Relaxed structures from a DFT study of these cases:
- MoCl5 adsorbed on a full inhibitor layer of butanal (bound by butanal → C4H7O* + H*; 3.8 per nm²) on bare C54-TiSi2(001)
- MoCl5 adsorbed on a full inhibitor layer of butanal (bound by butanal → C4H7O* + H*; 3.8 per nm²), less one molecule per cell, on bare C54-TiSi2(001)
- the reaction MoCl5 → MoCl4* + Cl* at a full inhibitor layer of butanal (bound by butanal → C4H7O* + H*; 3.8 per nm²), less one molecule per cell, on bare C54-TiSi2(001)

They can include metastable forms and reference structures, such as a clean host or a free molecule. Learned potentials proposed many of the starting structures, and made any amorphous part.

A slab (C20Cl5H40MoO5Si64Ti32, net moment 2 μB), relaxed in r2SCAN+rVV10 with the first 48 atoms held:
167
Lattice="12.5473 0 0 -1.763 12.492 0 0 0 25" pbc="T T F"
Si 4.962 0.254 6
Ti 2.242 0.781 6
Si 12.07 1.307 6
Si 9.447 1.816 6
Ti 6.727 2.342 6
Si 4.008 2.869 6
Si 1.384 3.377 6
Ti 11.212 3.904 6
Si 8.493 4.43 6
Si 5.869 4.939 6
Ti 3.15 5.465 6
Si 0.43 5.992 6
Si 10.354 6.5 6
Ti 7.634 7.027 6
Si 4.915 7.553 6
Si 2.292 8.062 6
Ti -0.428 8.588 6
Si 9.4 9.115 6
Si 6.776 9.623 6
Ti 4.057 10.15 6
Si 1.338 10.676 6
Si -1.286 11.184 6
Ti 8.542 11.711 6
Si 5.822 12.238 6
Ti 0 0 8.127
Si 9.828 0.527 8.127
Si 7.204 1.035 8.127
Ti 4.485 1.562 8.127
Si 1.765 2.088 8.127
Si 11.689 2.596 8.127
Ti 8.97 3.123 8.127
Si 6.25 3.65 8.127
Si 3.627 4.158 8.127
Ti 0.907 4.684 8.127
Si 10.735 5.211 8.127
Si 8.112 5.719 8.127
Ti 5.392 6.246 8.127
Si 2.673 6.773 8.127
Si 0.049 7.281 8.127
Ti 9.877 7.808 8.127
Si 7.158 8.334 8.127
Si 4.534 8.842 8.127
Ti 1.815 9.369 8.127
Si -0.905 9.896 8.127
Si 9.019 10.404 8.127
Ti 6.299 10.931 8.127
Si 3.58 11.457 8.127
Si 0.956 11.965 8.127
Ti 2.71 3.11 10.218
Si -0.003 3.664 10.223
Ti 7.168 4.703 10.2
Si 4.454 5.219 10.217
Si 10.785 8.835 10.225
Ti 6.25 -0.001 10.333
Si 3.588 0.54 10.303
Si 0.91 1.033 10.287
Ti 10.788 1.589 10.301
Si 8.072 2.132 10.291
Si 5.394 2.599 10.301
Si 9.836 4.203 10.296
Si 1.863 5.698 10.321
Ti 11.654 6.255 10.317
Si 8.936 6.766 10.278
Si 6.326 7.232 10.282
Ti 3.612 7.75 10.285
Si 0.912 8.333 10.286
Ti 8.055 9.361 10.307
Si 5.387 9.915 10.302
Si 2.717 10.35 10.309
Ti 0 10.945 10.298
Si 9.863 11.485 10.285
Si 7.171 11.998 10.335
Si 10.587 3.15 12.322
Si 7.395 3.409 12.329
Si 2.273 4.368 12.342
Si 6.728 5.972 12.322
Si 11.069 7.689 12.334
Si 3.372 9.098 12.324
Si 0.233 9.477 12.345
Si 11.172 0.155 12.381
Si 5.915 1.406 12.399
Si 3.034 1.787 12.365
Ti 0.526 2.453 12.364
Si -0.144 4.962 12.408
Si 8.508 8.005 12.44
Ti 5.906 8.579 12.43
Ti 10.257 10.121 12.415
Si 7.709 10.804 12.377
Si -0.295 12.418 12.4
Ti 4.863 3.988 12.485
Si 4.132 6.498 12.527
Ti 1.46 7.139 12.482
Si 4.745 11.084 12.472
Ti 2.228 11.648 12.456
Ti 8.596 0.951 12.557
Ti 9.397 5.486 12.567
O 9.584 2.495 13.568
H 0.341 5.969 13.563
H 2.931 6.733 13.581
H 4.837 7.59 13.612
H 7.518 8.355 13.642
O 1.233 10.146 13.564
H 3.666 11.47 13.648
C 4.477 1.849 13.698
C 8.645 3.673 13.712
C 2.046 8.883 13.732
C 6.262 11.125 13.699
C -1.696 12.172 13.724
O 10.686 10.807 14.083
O 6.456 12.472 14.114
O 4.776 3.169 14.156
H 11.927 2.344 14.29
H 1.18 2.255 14.51
H 5.864 9.204 14.67
H 2.034 12.479 14.653
H 6.467 4.96 14.834
Cl 10.507 5.77 14.823
C 4.146 1.003 14.927
C 0.195 1.96 14.934
C 6.113 10.253 14.937
C 0.084 0.456 15.037
C 2.61 8.905 15.145
C 8.179 3.68 15.153
H 3.511 9.534 15.176
H 7.664 2.727 15.349
H 8.211 9.953 15.298
H 3.279 1.473 15.414
H 2.938 7.898 15.414
H 6.088 0.278 15.497
H 5.232 10.607 15.49
H 0.91 0.056 15.638
H 11.711 0.204 15.579
C 7.273 4.836 15.567
H 7.849 5.767 15.557
H 9.07 3.682 15.794
C 5.297 0.905 15.919
C 7.32 10.247 15.862
H 5.723 1.904 16.02
H 1.45 10.495 16.014
H 0.102 3.733 16.171
H 0.707 8.933 16.172
C 1.67 9.443 16.219
H 7.493 11.272 16.204
C 0.037 2.653 16.277
Cl 10.445 8.694 16.257
Cl 0.888 6.148 16.379
H 11.614 2.408 16.713
H 7.008 8.277 16.71
H 5.935 3.793 16.917
C 6.644 4.623 16.938
H 0.815 2.328 16.972
Mo 11.356 6.787 17.039
C 7.109 9.313 17.045
H 2.641 11.897 17.217
C 4.858 0.394 17.282
H 6.1 5.512 17.261
C 2.298 9.289 17.596
H 6.2 9.575 17.594
H 3.296 9.738 17.621
H 4.123 1.066 17.732
H 7.402 4.404 17.692
H 7.946 9.355 17.741
H 2.4 8.235 17.859
H 5.705 0.326 17.966
Cl 10.07 5.23 18.044
H 1.693 9.764 18.368
Cl -0.497 7.699 19.021

A slab (C20Cl5H40MoO5Si64Ti32, net moment 2 μB), relaxed in r2SCAN+rVV10 with the first 48 atoms held:
167
Lattice="12.5473 0 0 -1.763 12.492 0 0 0 25" pbc="T T F"
Si 4.962 0.254 6
Ti 2.242 0.781 6
Si 12.07 1.307 6
Si 9.447 1.816 6
Ti 6.727 2.342 6
Si 4.008 2.869 6
Si 1.384 3.377 6
Ti 11.212 3.904 6
Si 8.493 4.43 6
Si 5.869 4.939 6
Ti 3.15 5.465 6
Si 0.43 5.992 6
Si 10.354 6.5 6
Ti 7.634 7.027 6
Si 4.915 7.553 6
Si 2.292 8.062 6
Ti -0.428 8.588 6
Si 9.4 9.115 6
Si 6.776 9.623 6
Ti 4.057 10.15 6
Si 1.338 10.676 6
Si -1.286 11.184 6
Ti 8.542 11.711 6
Si 5.822 12.238 6
Ti 0 0 8.127
Si 9.828 0.527 8.127
Si 7.204 1.035 8.127
Ti 4.485 1.562 8.127
Si 1.765 2.088 8.127
Si 11.689 2.596 8.127
Ti 8.97 3.123 8.127
Si 6.25 3.65 8.127
Si 3.627 4.158 8.127
Ti 0.907 4.684 8.127
Si 10.735 5.211 8.127
Si 8.112 5.719 8.127
Ti 5.392 6.246 8.127
Si 2.673 6.773 8.127
Si 0.049 7.281 8.127
Ti 9.877 7.808 8.127
Si 7.158 8.334 8.127
Si 4.534 8.842 8.127
Ti 1.815 9.369 8.127
Si -0.905 9.896 8.127
Si 9.019 10.404 8.127
Ti 6.299 10.931 8.127
Si 3.58 11.457 8.127
Si 0.956 11.965 8.127
Ti 2.712 3.109 10.218
Si -0.006 3.664 10.224
Ti 7.167 4.702 10.2
Si 4.455 5.219 10.216
Si 10.783 8.838 10.216
Ti 6.253 0 10.336
Si 3.587 0.544 10.312
Si 0.914 1.032 10.287
Ti 10.789 1.591 10.306
Si 8.073 2.136 10.301
Si 5.397 2.599 10.305
Si 9.834 4.207 10.292
Si 1.869 5.686 10.308
Ti 11.653 6.253 10.311
Si 8.93 6.768 10.272
Si 6.324 7.231 10.287
Ti 3.607 7.758 10.294
Si 0.908 8.335 10.273
Ti 8.054 9.363 10.294
Si 5.382 9.916 10.305
Si 2.724 10.346 10.325
Ti 0.005 10.941 10.308
Si 9.867 11.482 10.28
Si 7.171 11.999 10.332
Si 10.567 3.167 12.329
Si 7.392 3.419 12.346
Si 2.255 4.357 12.343
Si 6.726 5.969 12.327
Si 11.077 7.691 12.319
Si 11.173 0.141 12.38
Si 5.912 1.409 12.406
Si 3.015 1.803 12.38
Ti 0.504 2.449 12.358
Si -0.161 4.961 12.407
Ti 1.44 7.115 12.427
Si 8.516 8.018 12.421
Ti 5.901 8.574 12.434
Si 3.377 9.107 12.367
Si 0.257 9.462 12.367
Ti 10.265 10.115 12.4
Si 7.717 10.794 12.364
Si -0.292 12.427 12.409
Ti 4.858 3.988 12.485
Si 4.119 6.491 12.516
Si 4.757 11.09 12.482
Ti 2.228 11.655 12.468
Ti 8.592 0.935 12.562
Ti 9.394 5.497 12.559
H 2.9 6.712 13.548
O 9.571 2.493 13.566
H 0.314 5.976 13.56
H 4.816 7.581 13.613
H 7.518 8.339 13.619
O 1.221 10.154 13.603
H 3.686 11.514 13.64
C 4.468 1.852 13.699
C 8.657 3.696 13.72
C 2.024 8.881 13.701
C 6.284 11.11 13.701
C -1.686 12.152 13.726
H 11.858 2.183 14.108
O 10.718 10.785 14.067
O 6.486 12.455 14.128
O 4.766 3.174 14.157
H 3.768 0.001 14.672
H 5.891 9.175 14.657
H 0.97 2.395 14.793
Cl 10.401 6.011 14.83
C 4.125 1.018 14.932
H 6.419 4.867 14.872
C 6.193 10.211 14.93
C 0.064 0.421 15.05
C -0.018 1.93 14.958
H 8.318 9.894 15.112
C 8.222 3.713 15.17
H 3.182 7.926 15.206
C 2.323 8.602 15.159
H 3.256 1.502 15.4
H 7.771 2.733 15.395
H 7.764 5.783 15.534
H 3.275 10.511 15.51
H 0.944 0.105 15.624
H 11.739 0.054 15.602
H 5.984 0.171 15.62
C 7.252 4.818 15.581
H 1.496 8.051 15.613
H 5.362 10.566 15.552
H 9.121 3.786 15.794
C 7.471 10.152 15.758
C 5.264 0.929 15.943
H 5.795 1.882 15.921
H 11.656 3.612 16.014
C 2.598 9.826 16.03
H 7.675 11.157 16.14
C 11.846 2.553 16.167
Cl -1.246 8.854 16.212
H 1.662 10.371 16.187
H 10.89 2.055 16.338
Cl 0.891 5.567 16.301
H 7.192 8.142 16.521
C 7.373 9.152 16.901
H 6.046 3.708 17.001
C 6.685 4.594 16.977
Mo -0.906 6.771 17
H -0.087 2.441 17.063
H 4.14 8.871 17.211
H 6.079 5.444 17.294
C 4.765 0.657 17.354
C 3.195 9.4 17.364
H 2.384 12.251 17.398
H 8.298 9.125 17.479
H 6.557 9.404 17.583
H 4.159 1.493 17.714
H 7.48 4.458 17.711
H 2.52 8.724 17.892
H 5.596 0.526 18.049
H 3.391 10.254 18.014
Cl 9.975 5.706 18.081
Cl 0.125 7.471 18.921

A slab (C20Cl5H40MoO5Si64Ti32, net moment 1 μB), relaxed in r2SCAN+rVV10 with the first 48 atoms held:
167
Lattice="12.5473 0 0 -1.763 12.492 0 0 0 25" pbc="T T F"
Si 4.962 0.254 6
Ti 2.242 0.781 6
Si 12.07 1.307 6
Si 9.447 1.816 6
Ti 6.727 2.342 6
Si 4.008 2.869 6
Si 1.384 3.377 6
Ti 11.212 3.904 6
Si 8.493 4.43 6
Si 5.869 4.939 6
Ti 3.15 5.465 6
Si 0.43 5.992 6
Si 10.354 6.5 6
Ti 7.634 7.027 6
Si 4.915 7.553 6
Si 2.292 8.062 6
Ti -0.428 8.588 6
Si 9.4 9.115 6
Si 6.776 9.623 6
Ti 4.057 10.15 6
Si 1.338 10.676 6
Si -1.286 11.184 6
Ti 8.542 11.711 6
Si 5.822 12.238 6
Ti 0 0 8.127
Si 9.828 0.527 8.127
Si 7.204 1.035 8.127
Ti 4.485 1.562 8.127
Si 1.765 2.088 8.127
Si 11.689 2.596 8.127
Ti 8.97 3.123 8.127
Si 6.25 3.65 8.127
Si 3.627 4.158 8.127
Ti 0.907 4.684 8.127
Si 10.735 5.211 8.127
Si 8.112 5.719 8.127
Ti 5.392 6.246 8.127
Si 2.673 6.773 8.127
Si 0.049 7.281 8.127
Ti 9.877 7.808 8.127
Si 7.158 8.334 8.127
Si 4.534 8.842 8.127
Ti 1.815 9.369 8.127
Si -0.905 9.896 8.127
Si 9.019 10.404 8.127
Ti 6.299 10.931 8.127
Si 3.58 11.457 8.127
Si 0.956 11.965 8.127
Ti 7.159 4.706 10.199
Si 4.438 5.258 10.231
Si 10.773 8.837 10.218
Si 9.862 11.459 10.229
Si 3.595 0.494 10.313
Si 0.912 1.037 10.307
Ti 10.778 1.571 10.262
Si 8.075 2.128 10.279
Si 5.367 2.595 10.331
Ti 2.687 3.125 10.347
Si 0 3.707 10.287
Si 9.827 4.198 10.28
Si 1.838 5.743 10.318
Ti 11.634 6.267 10.333
Si 8.922 6.757 10.287
Si 6.338 7.238 10.282
Ti 3.627 7.788 10.263
Si 0.932 8.314 10.277
Ti 8.049 9.357 10.266
Si 5.38 9.917 10.285
Si 2.701 10.379 10.288
Ti -0.018 10.957 10.301
Si 7.179 11.998 10.305
Ti 4.51 12.489 10.301
Si 11.169 0.079 12.29
Si 10.591 3.066 12.274
Si 7.415 3.39 12.318
Si 6.678 5.966 12.328
Si 10.992 7.686 12.337
Si 3.346 9.152 12.285
Si 0.134 9.442 12.268
Si 7.692 10.767 12.334
Si 5.942 1.381 12.389
Si 3.092 1.639 12.389
Si 2.324 4.623 12.404
Si 8.468 8.03 12.41
Ti 5.864 8.591 12.418
Ti 10.217 10.146 12.391
Ti 8.58 0.918 12.527
Ti 0.595 2.512 12.453
Ti 4.896 4.036 12.51
Si -0.437 4.924 12.499
Si 4.108 6.556 12.532
Ti 1.411 7.108 12.546
Si 4.807 11.121 12.452
Ti 2.202 11.527 12.531
Si -0.377 12.412 12.512
Ti 9.3 5.44 12.622
O 9.64 2.393 13.527
H 2.927 6.892 13.563
H 4.825 7.618 13.619
H 7.473 8.349 13.596
O 1.036 10.148 13.581
H 3.744 11.504 13.612
C 4.524 1.716 13.715
C 8.704 3.531 13.718
C 2.188 9.334 13.736
C 6.329 11.149 13.694
C 10.83 11.916 13.808
O 4.736 3.067 14.081
H 11.737 4.999 14.149
O 10.823 10.551 14.1
O 6.592 12.47 14.142
Mo 0.94 4.854 14.489
H 5.815 9.223 14.607
Cl 1.38 2.48 14.716
H 2.356 12.315 14.734
H 11.798 1.201 14.827
Cl 9.375 6.378 14.777
Cl 0.386 7.175 14.753
C 6.17 10.235 14.904
C 11.93 0.132 14.995
C 4.343 0.881 14.98
C 8.173 3.472 15.128
H 9.157 12.206 15.095
H 7.46 2.642 15.208
C 2.633 9.228 15.176
H 8.273 9.816 15.164
H 7.603 4.386 15.321
H 3.584 9.756 15.308
H 6.444 0.632 15.389
H 2.857 8.176 15.39
H 3.451 1.243 15.499
Cl 3.101 5.309 15.538
H 5.347 10.634 15.509
C 7.406 10.08 15.781
C 5.539 0.948 15.92
H 9.726 2.298 16.032
H 0.62 9.436 15.95
H 10.046 4.021 16.054
H 1.191 0.164 16.174
H 5.676 2 16.181
C 9.259 3.276 16.183
C 1.63 9.751 16.211
H 1.61 10.844 16.199
H 7.628 11.051 16.232
C -1.623 12.378 16.302
H 7.011 8.044 16.406
H 10.909 11.307 16.517
Cl 0.026 4.592 16.702
C 7.195 9.024 16.856
H 3.575 11.547 16.971
C 5.368 0.124 17.187
H 12.125 1.755 17.251
C 12.067 0.68 17.442
H 8.074 8.933 17.495
H 6.339 9.269 17.49
H 11.014 0.418 17.573
C 8.689 3.362 17.59
H 1.908 8.151 17.634
C 1.986 9.239 17.599
H 4.444 0.381 17.711
H 7.909 2.612 17.752
H 8.249 4.345 17.775
H 6.198 0.298 17.874
H 3.01 9.506 17.877
H 9.471 3.201 18.334
H 0.031 0.479 18.385
H 1.317 9.654 18.354

A slab (C20Cl5H40MoO5Si64Ti32, net moment 0.8 μB), relaxed in r2SCAN+rVV10 with the first 48 atoms held:
167
Lattice="12.5473 0 0 -1.763 12.492 0 0 0 25" pbc="T T F"
Si 4.962 0.254 6
Ti 2.242 0.781 6
Si 12.07 1.307 6
Si 9.447 1.816 6
Ti 6.727 2.342 6
Si 4.008 2.869 6
Si 1.384 3.377 6
Ti 11.212 3.904 6
Si 8.493 4.43 6
Si 5.869 4.939 6
Ti 3.15 5.465 6
Si 0.43 5.992 6
Si 10.354 6.5 6
Ti 7.634 7.027 6
Si 4.915 7.553 6
Si 2.292 8.062 6
Ti -0.428 8.588 6
Si 9.4 9.115 6
Si 6.776 9.623 6
Ti 4.057 10.15 6
Si 1.338 10.676 6
Si -1.286 11.184 6
Ti 8.542 11.711 6
Si 5.822 12.238 6
Ti 0 0 8.127
Si 9.828 0.527 8.127
Si 7.204 1.035 8.127
Ti 4.485 1.562 8.127
Si 1.765 2.088 8.127
Si 11.689 2.596 8.127
Ti 8.97 3.123 8.127
Si 6.25 3.65 8.127
Si 3.627 4.158 8.127
Ti 0.907 4.684 8.127
Si 10.735 5.211 8.127
Si 8.112 5.719 8.127
Ti 5.392 6.246 8.127
Si 2.673 6.773 8.127
Si 0.049 7.281 8.127
Ti 9.877 7.808 8.127
Si 7.158 8.334 8.127
Si 4.534 8.842 8.127
Ti 1.815 9.369 8.127
Si -0.905 9.896 8.127
Si 9.019 10.404 8.127
Ti 6.299 10.931 8.127
Si 3.58 11.457 8.127
Si 0.956 11.965 8.127
Si -0.026 3.661 10.213
Si 9.847 4.186 10.229
Si 8.938 6.787 10.243
Si 6.295 7.28 10.223
Si 10.811 8.823 10.235
Si 9.873 11.45 10.234
Si 3.609 0.486 10.276
Si 0.906 1.017 10.292
Ti 10.775 1.584 10.291
Si 8.078 2.137 10.294
Si 5.373 2.556 10.331
Ti 2.67 3.135 10.28
Ti 7.17 4.703 10.269
Si 4.421 5.215 10.286
Si 1.809 5.801 10.338
Ti 11.634 6.282 10.261
Ti 3.621 7.781 10.315
Si 0.952 8.313 10.334
Ti 8.07 9.335 10.32
Si 5.366 9.915 10.276
Si 2.749 10.349 10.332
Ti -0.011 10.945 10.304
Si 7.191 11.964 10.316
Ti 4.541 12.46 10.291
Si 11.158 0.085 12.279
Si 2.958 1.669 12.293
Si 10.526 3.079 12.324
Si 2.221 4.505 12.348
Si -0.394 4.944 12.301
Si 6.796 6.178 12.296
Si 0.174 9.375 12.332
Si 7.718 10.757 12.349
Si 6.086 1.309 12.374
Ti 0.508 2.475 12.387
Si 7.444 3.365 12.386
Ti 9.383 5.43 12.352
Si 4.309 6.428 12.426
Si 10.982 7.596 12.366
Ti 5.808 8.545 12.382
Ti 10.261 10.169 12.419
Si 4.799 11.042 12.435
Ti 8.646 0.881 12.538
Ti 4.861 3.869 12.497
Si 3.382 9.038 12.484
Ti 2.285 11.724 12.496
Si -0.369 12.394 12.468
Si 8.529 7.993 12.578
Ti 1.278 7.023 12.774
O 1.178 10.241 13.396
O 3.928 2.215 13.553
C 8.877 3.69 13.576
H -0.023 5.756 13.561
H 3.098 6.697 13.613
H 4.458 8.423 13.582
H 3.72 11.383 13.613
C 4.792 1.001 13.702
O 9.639 2.437 13.677
C 6.33 11.074 13.679
C 10.784 12.073 13.744
C 1.991 9.04 13.779
H 8.382 8.407 14.028
O 10.703 10.717 14.142
O 6.53 12.417 14.113
H 9.183 5.709 14.372
H 6.196 9.074 14.534
H 12.01 1.51 14.608
Cl 1.377 3.189 14.579
Cl 5.533 4.197 14.742
C 9.025 4.635 14.734
Mo 3.256 5.232 14.682
C 12.042 0.45 14.898
C 6.218 10.131 14.874
H 10.995 0.177 15.098
H 11.112 4.211 15.119
C 5.162 0.857 15.163
H 5.892 0.049 15.265
H 8.084 4.751 15.282
Cl 1.211 6.382 15.289
C 2.207 9.232 15.259
H 2.85 10.121 15.392
H 5.248 10.265 15.37
H 8.303 10.387 15.386
H 5.667 1.771 15.497
Cl 4.639 6.952 15.636
C 10.183 4.332 15.685
H 2.759 8.402 15.685
H 0.16 8.731 15.752
H 0.485 10.441 15.77
H 1.7 12.18 15.766
H 3.256 1.432 15.934
C 7.348 10.243 15.904
H 1.352 0.523 15.968
C 0.91 9.473 16.042
C 3.966 0.612 16.073
C 0.305 0.298 16.18
H 9.988 3.369 16.165
H 10.557 6.392 16.242
H 7.422 9.283 16.423
H -1.503 11.745 16.497
H 7.085 12.33 16.462
C 10.356 5.43 16.723
Cl 3.186 4.326 16.868
C 7.129 11.347 16.932
H -0.119 2.266 16.984
C 12.331 1.217 17.275
H 9.459 5.54 17.336
H 11.197 5.212 17.381
C 4.369 0.537 17.537
H 11.277 1.019 17.486
C 1.159 9.408 17.541
H 6.192 11.192 17.473
H 7.937 11.347 17.667
H 3.339 12.236 17.707
H 1.505 8.415 17.835
H 1.923 10.129 17.842
H 4.811 1.482 17.86
H 0.251 9.632 18.105
H 3.506 0.339 18.176
H 0.343 1.081 18.201
